Relaxed structures from a DFT study of Hf(NEt2)4 adsorbed on Mo(110), with half a layer of O in threefold hollows (2×1)

They can include metastable forms and reference structures, such as a clean host or a free molecule. Learned potentials proposed many of the starting structures, and made any amorphous part.

A slab (C16H40HfMo104N4O13), relaxed in rev-vdW-DF2 with the first 52 atoms held:
178
Lattice="13.7223 0 0 -5.4167 13.278 0 0 0 32.0416" pbc="T T F"
Mo 2.167 0.511 5.007
Mo 9.028 0.511 5.007
Mo -0.361 1.532 5.007
Mo 6.5 1.532 5.007
Mo 3.972 2.553 5.007
Mo 10.833 2.553 5.007
Mo 1.445 3.575 5.007
Mo 8.306 3.575 5.007
Mo -1.083 4.596 5.007
Mo 5.778 4.596 5.007
Mo 3.25 5.617 5.007
Mo 10.111 5.617 5.007
Mo 0.722 6.639 5.007
Mo 7.584 6.639 5.007
Mo -1.805 7.66 5.007
Mo 5.056 7.66 5.007
Mo 2.528 8.682 5.007
Mo 9.389 8.682 5.007
Mo 0 9.704 5.007
Mo 6.861 9.704 5.007
Mo -2.528 10.725 5.007
Mo 4.334 10.725 5.007
Mo 1.805 11.746 5.007
Mo 8.666 11.746 5.007
Mo -0.722 12.768 5.007
Mo 6.139 12.768 5.007
Mo 0 0 7.232
Mo 6.861 0 7.232
Mo 4.334 1.021 7.232
Mo 11.195 1.021 7.232
Mo 1.805 2.043 7.232
Mo 8.666 2.043 7.232
Mo -0.722 3.064 7.232
Mo 6.139 3.064 7.232
Mo 3.611 4.085 7.232
Mo 10.473 4.085 7.232
Mo 1.083 5.107 7.232
Mo 7.944 5.107 7.232
Mo -1.445 6.128 7.232
Mo 5.417 6.128 7.232
Mo 2.889 7.149 7.232
Mo 9.75 7.149 7.232
Mo 0.361 8.172 7.232
Mo 7.222 8.172 7.232
Mo -2.167 9.193 7.232
Mo 4.694 9.193 7.232
Mo 2.167 10.214 7.232
Mo 9.028 10.214 7.232
Mo -0.362 11.236 7.232
Mo 6.5 11.236 7.232
Mo -2.889 12.257 7.232
Mo 3.972 12.257 7.232
Mo 2.198 0.507 9.427
Mo -0.332 1.542 9.438
Mo 10.859 2.565 9.444
Mo 8.338 3.581 9.432
Mo 0.743 6.641 9.448
Mo -1.78 7.663 9.435
Mo 9.413 8.684 9.439
Mo 6.888 9.71 9.434
Mo 4.355 10.731 9.436
Mo 1.833 11.752 9.439
Mo -0.69 12.763 9.437
Mo 9.043 0.516 9.501
Mo 6.51 1.532 9.488
Mo 3.98 2.548 9.532
Mo 1.47 3.579 9.514
Mo -1.067 4.597 9.499
Mo 5.77 4.585 9.459
Mo 3.267 5.592 9.478
Mo 10.128 5.62 9.492
Mo 7.597 6.641 9.485
Mo 5.062 7.658 9.485
Mo 2.54 8.68 9.49
Mo 0.015 9.698 9.495
Mo -2.513 10.721 9.495
Mo 8.691 11.75 9.492
Mo 6.154 12.774 9.489
Mo 0.16 0.019 11.628
Mo 11.344 1.067 11.646
Mo 6.295 3.077 11.598
Mo -1.32 6.166 11.638
Mo 9.895 7.168 11.646
Mo 7.366 8.206 11.639
Mo 4.843 9.237 11.631
Mo -0.211 11.26 11.635
Mo 6.834 0.015 11.704
Mo 4.298 1.051 11.689
Mo 1.799 2.044 11.667
Mo 8.805 2.068 11.654
Mo -0.734 3.054 11.731
Mo 10.448 4.095 11.703
Mo 1.238 5.115 11.654
Mo 7.915 5.113 11.686
Mo 5.387 6.174 11.664
Mo 2.867 7.19 11.68
Mo 0.325 8.184 11.7
Mo -2.196 9.197 11.698
Mo 2.302 10.249 11.651
Mo 9 10.218 11.694
Mo 6.471 11.256 11.687
Mo -2.744 12.266 11.659
Mo 3.94 12.27 11.701
Mo 3.703 4.237 12.051
O 8.487 0.461 12.844
O 5.939 1.465 12.835
O -1.62 4.563 12.83
O 9.557 5.552 12.838
O 7.027 6.579 12.818
O 4.511 7.649 12.832
O 1.971 8.63 12.84
O -0.552 9.649 12.836
O -3.087 10.635 12.846
O 8.107 11.681 12.825
O 5.592 12.714 12.827
O 3.287 2.286 13.036
O 0.876 3.402 12.962
H 5.161 4.188 13.403
H -1.931 12.878 13.738
H 0.782 6.132 13.851
H 12.39 2.101 14.025
N 3.178 4.575 14.215
H -0.008 0.967 14.319
H 3.168 6.723 14.35
C 4.587 4.269 14.44
H 4.47 0.847 14.496
C 3.731 0.081 14.77
H 4.726 3.231 14.799
C 2.724 5.841 14.837
C 12.997 1.619 14.864
C 1.212 5.974 14.863
H 5.399 6.256 14.876
Hf 2.028 2.723 15.01
H -0.061 11.978 15.012
H 8.652 12.184 15.004
H 6.244 13.207 15.02
H 6.508 4.901 15.162
C 5.459 5.223 15.239
H -3.594 11.25 15.221
N 2.563 0.705 15.318
H -1.61 4.883 15.285
H 0.695 5.096 15.281
H 11.051 3.484 15.466
H 0.925 6.858 15.453
N 0.024 2.604 15.61
C -0.956 12.285 15.574
C 12.043 0.73 15.666
C -4.293 11.927 15.731
H -1.558 11.385 15.753
H 3.087 5.853 15.875
H 11.18 1.296 16.043
C 11.766 4.126 16.001
H 5.167 5.191 16.297
C -3.594 13.166 16.293
H 12.56 0.275 16.523
H -0.622 12.685 16.545
C -0.787 3.329 16.589
H 8.956 11.37 16.556
H 4.346 1.831 16.667
H 1.083 0.543 16.777
H 11.218 4.632 16.812
N 2.838 3.27 16.861
H -0.137 4.016 17.143
H -2.901 12.846 17.093
H 12.544 2.619 17.346
H 1.55 4.869 17.287
C 3.986 2.547 17.419
H 4.832 3.242 17.598
C 2.281 4.238 17.814
H 3.829 5.805 17.812
C 3.268 5.178 18.52
H 2.829 1.126 18.602
H 1.705 3.707 18.599
C 3.699 1.786 18.719
H 4.569 1.171 18.993
H 3.995 4.639 19.142
H 2.704 5.851 19.182
H 3.497 2.464 19.561

A slab (C16H40HfMo104N4O13), relaxed in vdW-DF2 with the first 52 atoms held:
178
Lattice="14.0718 0 0 -5.5546 13.6161 0 0 0 32.8576" pbc="T T F"
Mo 2.222 0.524 5.134
Mo 9.258 0.524 5.134
Mo -0.371 1.571 5.134
Mo 6.666 1.571 5.134
Mo 4.073 2.618 5.134
Mo 11.109 2.618 5.134
Mo 1.482 3.666 5.134
Mo 8.517 3.666 5.134
Mo -1.111 4.713 5.134
Mo 5.925 4.713 5.134
Mo 3.333 5.76 5.134
Mo 10.369 5.76 5.134
Mo 0.74 6.808 5.134
Mo 7.777 6.808 5.134
Mo -1.851 7.855 5.134
Mo 5.184 7.855 5.134
Mo 2.593 8.903 5.134
Mo 9.628 8.903 5.134
Mo 0 9.951 5.134
Mo 7.036 9.951 5.134
Mo -2.593 10.998 5.134
Mo 4.444 10.998 5.134
Mo 1.851 12.045 5.134
Mo 8.887 12.045 5.134
Mo -0.74 13.093 5.134
Mo 6.295 13.093 5.134
Mo 0 0 7.417
Mo 7.036 0 7.417
Mo 4.444 1.047 7.417
Mo 11.48 1.047 7.417
Mo 1.851 2.095 7.417
Mo 8.887 2.095 7.417
Mo -0.74 3.142 7.417
Mo 6.295 3.142 7.417
Mo 3.703 4.189 7.417
Mo 10.739 4.189 7.417
Mo 1.111 5.237 7.417
Mo 8.147 5.237 7.417
Mo -1.482 6.284 7.417
Mo 5.555 6.284 7.417
Mo 2.962 7.331 7.417
Mo 9.998 7.331 7.417
Mo 0.371 8.38 7.417
Mo 7.406 8.38 7.417
Mo -2.222 9.427 7.417
Mo 4.814 9.427 7.417
Mo 2.222 10.474 7.417
Mo 9.258 10.474 7.417
Mo -0.371 11.522 7.417
Mo 6.666 11.522 7.417
Mo -2.962 12.569 7.417
Mo 4.073 12.569 7.417
Mo 2.253 0.523 9.674
Mo 9.268 0.529 9.745
Mo -0.337 1.575 9.682
Mo 6.675 1.569 9.722
Mo 11.133 2.629 9.68
Mo 1.514 3.655 9.735
Mo 8.548 3.671 9.676
Mo -1.098 4.717 9.739
Mo 5.903 4.707 9.706
Mo 3.357 5.739 9.705
Mo 10.385 5.759 9.737
Mo 0.764 6.81 9.689
Mo 7.782 6.807 9.731
Mo -1.824 7.862 9.682
Mo 5.189 7.854 9.737
Mo 2.605 8.903 9.732
Mo 9.655 8.902 9.68
Mo 0.014 9.944 9.741
Mo 7.061 9.958 9.68
Mo -2.579 10.995 9.735
Mo 4.469 11.007 9.681
Mo 8.899 12.043 9.731
Mo 1.88 12.05 9.681
Mo -0.704 13.086 9.668
Mo 6.31 13.1 9.74
Mo 4.071 2.605 9.785
Mo 0.168 0.062 11.948
Mo 11.637 1.105 11.946
Mo 9.039 2.142 11.945
Mo 6.43 3.211 11.894
Mo 1.347 5.252 11.914
Mo 10.164 7.371 11.944
Mo 7.554 8.429 11.936
Mo 4.978 9.487 11.944
Mo 2.371 10.527 11.947
Mo -0.212 11.561 11.94
Mo -2.809 12.589 11.915
Mo 6.989 0.007 11.998
Mo 4.38 1.049 11.995
Mo 1.839 2.105 12
Mo -0.772 3.156 11.996
Mo 10.692 4.191 12.01
Mo 8.104 5.251 11.981
Mo -1.344 6.337 11.954
Mo 5.489 6.295 12.005
Mo 2.935 7.372 11.991
Mo 0.313 8.38 12.013
Mo -2.271 9.427 12.009
Mo 9.203 10.475 11.998
Mo 6.616 11.541 12.003
Mo 4.02 12.582 12.015
Mo 3.816 4.326 12.431
O 8.687 0.492 13.141
O 6.089 1.541 13.074
O 0.898 3.583 13.14
O -1.657 4.687 13.129
O 9.797 5.708 13.134
O 7.199 6.757 13.116
O 4.632 7.855 13.143
O 2.025 8.864 13.133
O -0.564 9.908 13.137
O -3.167 10.946 13.13
O 8.317 11.986 13.123
O 5.734 13.061 13.137
O 3.446 2.309 13.398
H 6.177 4.161 14.202
H 0.438 0.859 14.446
H 1.668 6.139 14.413
N 4.135 4.536 14.774
H 1.995 0.179 14.888
H 3.993 6.678 15.006
H 0.55 13.306 14.992
C 5.602 4.307 15.127
C 1.094 0.627 15.319
H 6.502 1.348 15.341
H -0.637 3.638 15.282
H -2.222 11.991 15.251
C 3.572 5.771 15.445
C 2.039 5.853 15.401
H 12.736 2.03 15.512
H 6.319 6.341 15.504
H 8.805 12.253 15.582
H 5.719 3.337 15.651
H 1.553 4.908 15.656
C 6.059 0.458 15.783
Hf 3.473 2.477 15.8
H -0.666 11.512 15.929
N 1.477 1.871 16.009
C -0.873 2.877 16.026
H 7.403 5.054 16.022
C 6.353 5.356 15.967
N 4.642 0.757 16.114
H 1.696 6.622 16.099
C -1.65 11.917 16.177
C -5.182 13.17 16.167
H 7.882 13.483 16.443
H 3.876 5.753 16.489
H 2.43 13.504 16.557
H 12.453 3.288 16.713
C 0.384 2.461 16.82
H -2.153 11.191 16.823
C -1.553 13.276 16.903
C 1.411 13.599 16.942
H 5.965 5.417 16.983
H -4.626 12.953 17.083
H -2.552 13.604 17.193
H 0.772 3.342 17.326
H 1.116 12.625 17.336
H 0.093 1.76 17.614
N 3.801 3.321 17.727
H 6.983 0.695 17.771
H 2.18 4.661 17.755
H -1.005 13.139 17.843
H 5.601 2.275 17.973
C 2.893 4.243 18.463
C 4.926 2.864 18.588
H 4.206 6.011 18.563
H 5.509 3.725 18.943
H 2.295 3.677 19.193
C 3.555 5.425 19.214
H 3.897 1.161 19.489
H 2.772 6.087 19.592
C 4.5 2.014 19.807
H 4.145 5.093 20.07
H 5.386 1.636 20.326
H 3.917 2.592 20.527

The free adsorbate (C16H40HfN4), relaxed in rev-vdW-DF2:
61
C16H40HfN4
Hf -0.114 0.108 0.043
C 3.157 0.397 2.645
C 2.547 1.219 1.505
N 1.861 0.422 0.499
C 2.73 -0.378 -0.369
C 3.629 0.43 -1.31
H 2.381 -0.197 3.151
H 3.928 -0.297 2.279
H 3.631 1.056 3.388
H 1.822 1.933 1.929
H 3.339 1.843 1.045
H 3.353 -1.077 0.226
H 2.087 -1.031 -0.993
H 3.025 1.074 -1.965
H 4.332 1.068 -0.755
H 4.225 -0.245 -1.943
C 0.594 -3.888 -0.479
C 0.391 -2.931 0.7
N -0.56 -1.855 0.43
C -1.962 -2.264 0.503
C -2.495 -2.424 1.93
H 1.304 -4.687 -0.216
H 0.989 -3.346 -1.352
H -0.349 -4.366 -0.781
H 0.076 -3.513 1.589
H 1.362 -2.483 0.97
H -2.12 -3.206 -0.06
H -2.581 -1.509 -0.015
H -2.437 -1.466 2.466
H -1.916 -3.168 2.497
H -3.545 -2.755 1.92
C -0.701 2.591 3.113
C -1.032 1.219 2.517
N -1.445 1.24 1.116
C -2.704 1.93 0.897
C -3.311 1.649 -0.472
H 0.039 3.119 2.493
H -1.599 3.221 3.175
H -0.296 2.486 4.131
H -1.814 0.736 3.143
H -0.137 0.565 2.615
H -2.585 3.027 1.015
H -3.428 1.621 1.683
H -3.524 0.577 -0.599
H -4.257 2.2 -0.588
H -2.633 1.95 -1.282
C 0.368 2.753 -1.817
C -0.003 1.577 -2.716
N -0.439 0.401 -1.969
C -1.103 -0.586 -2.816
C -0.181 -1.288 -3.819
H -0.49 3.072 -1.204
H 0.694 3.611 -2.422
H 1.195 2.493 -1.137
H -0.822 1.891 -3.399
H 0.861 1.347 -3.375
H -1.934 -0.098 -3.371
H -1.564 -1.352 -2.171
H -0.738 -2.045 -4.391
H 0.644 -1.792 -3.293
H 0.255 -0.579 -4.538

The free adsorbate (C16H40HfN4), relaxed in vdW-DF2:
61
C16H40HfN4
Hf -0.106 0.1 0.035
C 3.005 0.273 2.754
C 2.558 1.151 1.563
N 1.912 0.396 0.47
C 2.862 -0.335 -0.408
C 3.677 0.561 -1.368
H 2.147 -0.244 3.193
H 3.731 -0.482 2.445
H 3.472 0.887 3.53
H 1.853 1.903 1.926
H 3.424 1.711 1.187
H 3.551 -0.944 0.194
H 2.293 -1.051 -1.016
H 3.014 1.097 -2.051
H 4.275 1.296 -0.825
H 4.362 -0.05 -1.963
C 0.573 -3.916 -0.582
C 0.407 -2.986 0.642
N -0.57 -1.891 0.435
C -1.981 -2.319 0.583
C -2.447 -2.465 2.05
H 1.285 -4.717 -0.361
H 0.944 -3.354 -1.442
H -0.374 -4.379 -0.866
H 0.123 -3.59 1.515
H 1.378 -2.544 0.884
H -2.147 -3.267 0.053
H -2.626 -1.585 0.088
H -2.385 -1.504 2.564
H -1.833 -3.184 2.594
H -3.484 -2.812 2.09
C -0.692 2.655 3.169
C -1.062 1.273 2.585
N -1.422 1.278 1.148
C -2.664 2.028 0.88
C -3.341 1.651 -0.447
H 0.106 3.123 2.587
H -1.552 3.328 3.162
H -0.355 2.554 4.204
H -1.889 0.848 3.178
H -0.21 0.592 2.734
H -2.477 3.113 0.885
H -3.375 1.839 1.7
H -3.611 0.591 -0.461
H -4.255 2.236 -0.576
H -2.688 1.841 -1.3
C 0.335 2.801 -1.914
C 0.009 1.574 -2.785
N -0.439 0.396 -2.008
C -1.115 -0.608 -2.86
C -0.185 -1.34 -3.854
H -0.543 3.134 -1.355
H 0.669 3.627 -2.545
H 1.135 2.586 -1.2
H -0.787 1.851 -3.495
H 0.892 1.335 -3.398
H -1.926 -0.12 -3.425
H -1.586 -1.354 -2.213
H -0.746 -2.092 -4.416
H 0.625 -1.844 -3.32
H 0.259 -0.649 -4.574

A slab (C16H40HfMo104N4O13), relaxed in rev-vdW-DF2 with the first 52 atoms held:
178
Lattice="13.7223 0 0 -5.4167 13.278 0 0 0 32.0416" pbc="T T F"
Mo 2.167 0.511 5.007
Mo 9.028 0.511 5.007
Mo -0.361 1.532 5.007
Mo 6.5 1.532 5.007
Mo 3.972 2.553 5.007
Mo 10.833 2.553 5.007
Mo 1.445 3.575 5.007
Mo 8.306 3.575 5.007
Mo -1.083 4.596 5.007
Mo 5.778 4.596 5.007
Mo 3.25 5.617 5.007
Mo 10.111 5.617 5.007
Mo 0.722 6.639 5.007
Mo 7.584 6.639 5.007
Mo -1.805 7.66 5.007
Mo 5.056 7.66 5.007
Mo 2.528 8.682 5.007
Mo 9.389 8.682 5.007
Mo 0 9.704 5.007
Mo 6.861 9.704 5.007
Mo -2.528 10.725 5.007
Mo 4.334 10.725 5.007
Mo 1.805 11.746 5.007
Mo 8.666 11.746 5.007
Mo -0.722 12.768 5.007
Mo 6.139 12.768 5.007
Mo 0 0 7.232
Mo 6.861 0 7.232
Mo 4.334 1.021 7.232
Mo 11.195 1.021 7.232
Mo 1.805 2.043 7.232
Mo 8.666 2.043 7.232
Mo -0.722 3.064 7.232
Mo 6.139 3.064 7.232
Mo 3.611 4.085 7.232
Mo 10.473 4.085 7.232
Mo 1.083 5.107 7.232
Mo 7.944 5.107 7.232
Mo -1.445 6.128 7.232
Mo 5.417 6.128 7.232
Mo 2.889 7.149 7.232
Mo 9.75 7.149 7.232
Mo 0.361 8.172 7.232
Mo 7.222 8.172 7.232
Mo -2.167 9.193 7.232
Mo 4.694 9.193 7.232
Mo 2.167 10.214 7.232
Mo 9.028 10.214 7.232
Mo -0.362 11.236 7.232
Mo 6.5 11.236 7.232
Mo -2.889 12.257 7.232
Mo 3.972 12.257 7.232
Mo 2.201 0.511 9.444
Mo -0.338 1.533 9.438
Mo 10.857 2.556 9.441
Mo 8.33 3.579 9.436
Mo 5.8 4.606 9.438
Mo 3.278 5.614 9.44
Mo 0.754 6.629 9.434
Mo -1.784 7.662 9.423
Mo 9.408 8.695 9.426
Mo 6.88 9.714 9.436
Mo 4.354 10.734 9.44
Mo 9.019 0.503 9.506
Mo 6.522 1.543 9.516
Mo 3.996 2.551 9.504
Mo 1.463 3.568 9.495
Mo -1.074 4.594 9.49
Mo 10.12 5.615 9.479
Mo 7.59 6.642 9.482
Mo 5.065 7.662 9.49
Mo 2.54 8.677 9.484
Mo 0.014 9.689 9.499
Mo -2.491 10.724 9.495
Mo 1.802 11.755 9.495
Mo 8.677 11.753 9.495
Mo -0.662 12.774 9.479
Mo 6.146 12.771 9.494
Mo 0.133 0.022 11.646
Mo 11.336 1.047 11.645
Mo 8.813 2.038 11.638
Mo 1.226 5.117 11.639
Mo -1.313 6.144 11.627
Mo 9.888 7.191 11.608
Mo 7.364 8.198 11.636
Mo 4.833 9.2 11.631
Mo 2.322 10.207 11.629
Mo -2.729 12.277 11.618
Mo 4.35 1.073 11.722
Mo 1.779 2.039 11.695
Mo -0.743 3.064 11.69
Mo 6.319 3.067 11.657
Mo 3.755 4.112 11.651
Mo 10.448 4.08 11.706
Mo 7.917 5.12 11.687
Mo 5.385 6.134 11.7
Mo 2.858 7.141 11.695
Mo 0.317 8.161 11.68
Mo -2.2 9.193 11.685
Mo 8.987 10.225 11.69
Mo 6.452 11.246 11.701
Mo 3.922 12.338 11.701
Mo -0.266 11.248 11.793
Mo 1.393 13.217 11.932
O 3.39 2.485 12.844
O 0.895 3.497 12.835
O -1.602 4.548 12.823
O 9.558 5.6 12.804
O 7.035 6.587 12.82
O 4.499 7.601 12.841
O 1.937 8.554 12.83
O -3.102 10.661 12.819
O 8.109 11.69 12.832
O 5.56 12.684 12.843
O -0.599 9.52 12.892
O 5.986 1.576 13.024
O 8.412 0.596 13.116
N 0.486 12.044 13.645
H 3.144 10.47 13.663
H -1.335 13.153 13.737
H 10.459 3.439 13.975
H 5.105 4.423 14.187
C -0.635 12.647 14.439
H 8.894 4.069 14.488
C 2.746 11.058 14.521
H 3.27 12.022 14.517
H 11.672 0.767 14.63
H 4.748 2.748 14.566
H 0.784 10.182 14.617
C 1.239 11.187 14.618
H -1.807 10.817 14.73
Hf 7.627 1.747 14.901
C 9.821 3.617 14.881
H 12.263 2.422 14.961
C 5.14 3.665 15.021
H 5.192 0.167 15.077
H 7.875 5.916 15.05
H 10.596 5.597 15.201
C -1.47 11.694 15.296
C 11.869 1.504 15.423
N 6.518 3.423 15.438
H 3.09 10.469 15.389
N 9.491 2.341 15.495
H 6.192 6.227 15.487
H 1.056 11.633 15.602
H -2.364 12.237 15.639
H 3.143 4.133 15.651
C 10.537 4.65 15.753
C 7.149 5.843 15.87
H 11.563 4.34 15.996
H 12.66 1.094 16.07
C 4.15 4.119 16.096
C 10.603 1.758 16.247
H -0.928 11.352 16.188
C 7.022 4.415 16.4
N 7.144 0.577 16.535
H 4.361 5.128 16.477
H 3.456 12.665 16.552
H 10.279 0.808 16.683
H 5.282 1.514 16.75
H 9.994 4.826 16.693
H 7.478 6.51 16.682
H 7.997 4.065 16.769
H 4.132 3.426 16.952
H 10.852 2.417 17.102
H 6.357 4.425 17.284
C 2.694 13.017 17.265
C 5.967 0.903 17.355
H 1.599 11.097 17.37
H -0.008 13.255 17.6
H 8.653 0.358 18.006
C 2.143 11.799 18.017
H 6.882 2.554 18.438
H 2.987 11.253 18.463
C 6.285 1.657 18.649
H 1.472 12.088 18.837
H 5.352 1.969 19.143
H 6.844 1.037 19.364

A slab (C16H40HfMo104N4O13), relaxed in vdW-DF2 with the first 52 atoms held:
178
Lattice="14.0718 0 0 -5.5546 13.6161 0 0 0 32.8576" pbc="T T F"
Mo 2.222 0.524 5.134
Mo 9.258 0.524 5.134
Mo -0.371 1.571 5.134
Mo 6.666 1.571 5.134
Mo 4.073 2.618 5.134
Mo 11.109 2.618 5.134
Mo 1.482 3.666 5.134
Mo 8.517 3.666 5.134
Mo -1.111 4.713 5.134
Mo 5.925 4.713 5.134
Mo 3.333 5.76 5.134
Mo 10.369 5.76 5.134
Mo 0.74 6.808 5.134
Mo 7.777 6.808 5.134
Mo -1.851 7.855 5.134
Mo 5.184 7.855 5.134
Mo 2.593 8.903 5.134
Mo 9.628 8.903 5.134
Mo 0 9.951 5.134
Mo 7.036 9.951 5.134
Mo -2.593 10.998 5.134
Mo 4.444 10.998 5.134
Mo 1.851 12.045 5.134
Mo 8.887 12.045 5.134
Mo -0.74 13.093 5.134
Mo 6.295 13.093 5.134
Mo 0 0 7.417
Mo 7.036 0 7.417
Mo 4.444 1.047 7.417
Mo 11.48 1.047 7.417
Mo 1.851 2.095 7.417
Mo 8.887 2.095 7.417
Mo -0.74 3.142 7.417
Mo 6.295 3.142 7.417
Mo 3.703 4.189 7.417
Mo 10.739 4.189 7.417
Mo 1.111 5.237 7.417
Mo 8.147 5.237 7.417
Mo -1.482 6.284 7.417
Mo 5.555 6.284 7.417
Mo 2.962 7.331 7.417
Mo 9.998 7.331 7.417
Mo 0.371 8.38 7.417
Mo 7.406 8.38 7.417
Mo -2.222 9.427 7.417
Mo 4.814 9.427 7.417
Mo 2.222 10.474 7.417
Mo 9.258 10.474 7.417
Mo -0.371 11.522 7.417
Mo 6.666 11.522 7.417
Mo -2.962 12.569 7.417
Mo 4.073 12.569 7.417
Mo 2.25 0.526 9.686
Mo 9.236 0.527 9.745
Mo -0.346 1.569 9.687
Mo 6.711 1.596 9.731
Mo 4.084 2.616 9.735
Mo 11.096 2.605 9.694
Mo 1.497 3.653 9.74
Mo 8.526 3.668 9.678
Mo -1.106 4.702 9.725
Mo 5.938 4.742 9.666
Mo 3.356 5.756 9.684
Mo 10.377 5.755 9.724
Mo 0.772 6.792 9.673
Mo 7.783 6.819 9.731
Mo -1.825 7.854 9.677
Mo 5.193 7.865 9.743
Mo 2.606 8.893 9.723
Mo 9.656 8.908 9.679
Mo 0.005 9.932 9.742
Mo 7.061 9.963 9.688
Mo -2.548 10.999 9.749
Mo 4.468 11.013 9.691
Mo 1.833 12.048 9.707
Mo 8.899 12.046 9.745
Mo -0.679 13.102 9.717
Mo 6.327 13.101 9.723
Mo 11.552 1.047 11.918
Mo 6.448 3.195 11.909
Mo 3.863 4.224 11.946
Mo 1.246 5.264 11.944
Mo -1.321 6.32 11.92
Mo 10.154 7.395 11.927
Mo 4.964 9.421 11.949
Mo 2.382 10.461 11.895
Mo 4.006 12.547 11.877
Mo -2.791 12.613 11.925
Mo 0.145 0.036 11.952
Mo 4.427 1.085 11.99
Mo 1.809 2.087 12.014
Mo -0.792 3.113 11.982
Mo 10.695 4.212 11.951
Mo 8.086 5.267 11.976
Mo 5.495 6.273 12.017
Mo 2.909 7.302 12.004
Mo 0.307 8.377 11.995
Mo 7.561 8.416 11.95
Mo -2.262 9.438 12.007
Mo 9.206 10.483 12.012
Mo 6.622 11.492 12.001
Mo -0.231 11.593 12.121
Mo 9.048 2.199 12.218
Mo 1.49 13.55 12.16
O 6.183 1.594 13.138
O 3.512 2.564 13.144
O 0.905 3.604 13.126
O -1.704 4.639 13.093
O 9.785 5.723 13.096
O 7.212 6.766 13.138
O 2.005 8.777 13.124
O -3.17 10.963 13.136
O 8.305 12.013 13.143
O 5.624 12.981 13.097
O 4.613 7.787 13.151
O -0.601 9.812 13.199
N 0.652 12.418 13.979
O 9.34 2.285 14.095
H 2.358 11.165 14.121
H 4.523 0.056 14.331
C 1.577 11.553 14.788
C -0.338 13.069 14.919
H -2.385 5.842 15.243
H 1.031 10.678 15.154
H -1.706 11.373 15.182
H -0.553 3.181 15.539
H 9.969 5.679 15.483
H 5.756 0.159 15.553
H 6.009 3.54 15.639
H 5.255 12.485 15.579
H 2.843 13.15 15.578
H 6.915 2.052 15.651
H 11.827 1.156 15.817
H -0.321 4.911 15.765
H 7.618 6.202 15.768
C -1.169 12.103 15.789
C 2.31 12.265 15.934
C 10.929 5.625 16.006
H 6.961 12.436 16.023
Hf 9.625 2.843 16.074
C 6.606 2.886 16.292
C -0.458 3.966 16.294
H 5.988 5.736 16.255
H -1.906 12.691 16.344
H 3.046 11.578 16.359
C 5.963 12.715 16.374
N 11.094 4.237 16.517
H -0.557 11.567 16.516
C 6.983 5.987 16.63
H 10.709 7.692 16.615
C 11.499 0.604 16.713
H 1.637 12.566 16.739
N 7.83 3.59 16.758
H 0.446 3.772 16.878
H 4.842 1.825 16.995
N 10.182 1.162 17.134
C 10.967 6.736 17.079
C 12.378 3.993 17.219
H 6.889 6.9 17.225
H 5.731 12.104 17.249
C 5.706 2.341 17.422
H 12.263 0.804 17.478
C 7.578 4.853 17.495
H -2.113 6.843 17.522
H 12.301 3.039 17.744
H 8.531 5.182 17.913
H 10.254 6.542 17.883
H -1.546 4.753 17.997
H 6.257 1.637 18.052
H 5.327 3.142 18.059
H 3.972 13.102 18.268
C 9.603 0.577 18.359
H 6.918 4.665 18.352
H 8.58 0.954 18.453
H 11.398 0.524 19.626
C 10.381 0.922 19.649
H 10.44 2.005 19.782
H 9.876 0.493 20.519
